Relaxed crystal structures

ZrTi2Fe9 (R-3m), relaxed in r2SCAN:
{"group": "R-3m", "cell": {"a": 4.875, "c": 23.59}, "sites": [["Zr", "3a", 0, 0, 0], ["Ti", "6c", 0, 0, 0.1438], ["Fe", "3b", 0, 0, 0.5], ["Fe", "6c", 0, 0, 0.3331], ["Fe", "18h", 0.1653, 0.8347, 0.2481]]}
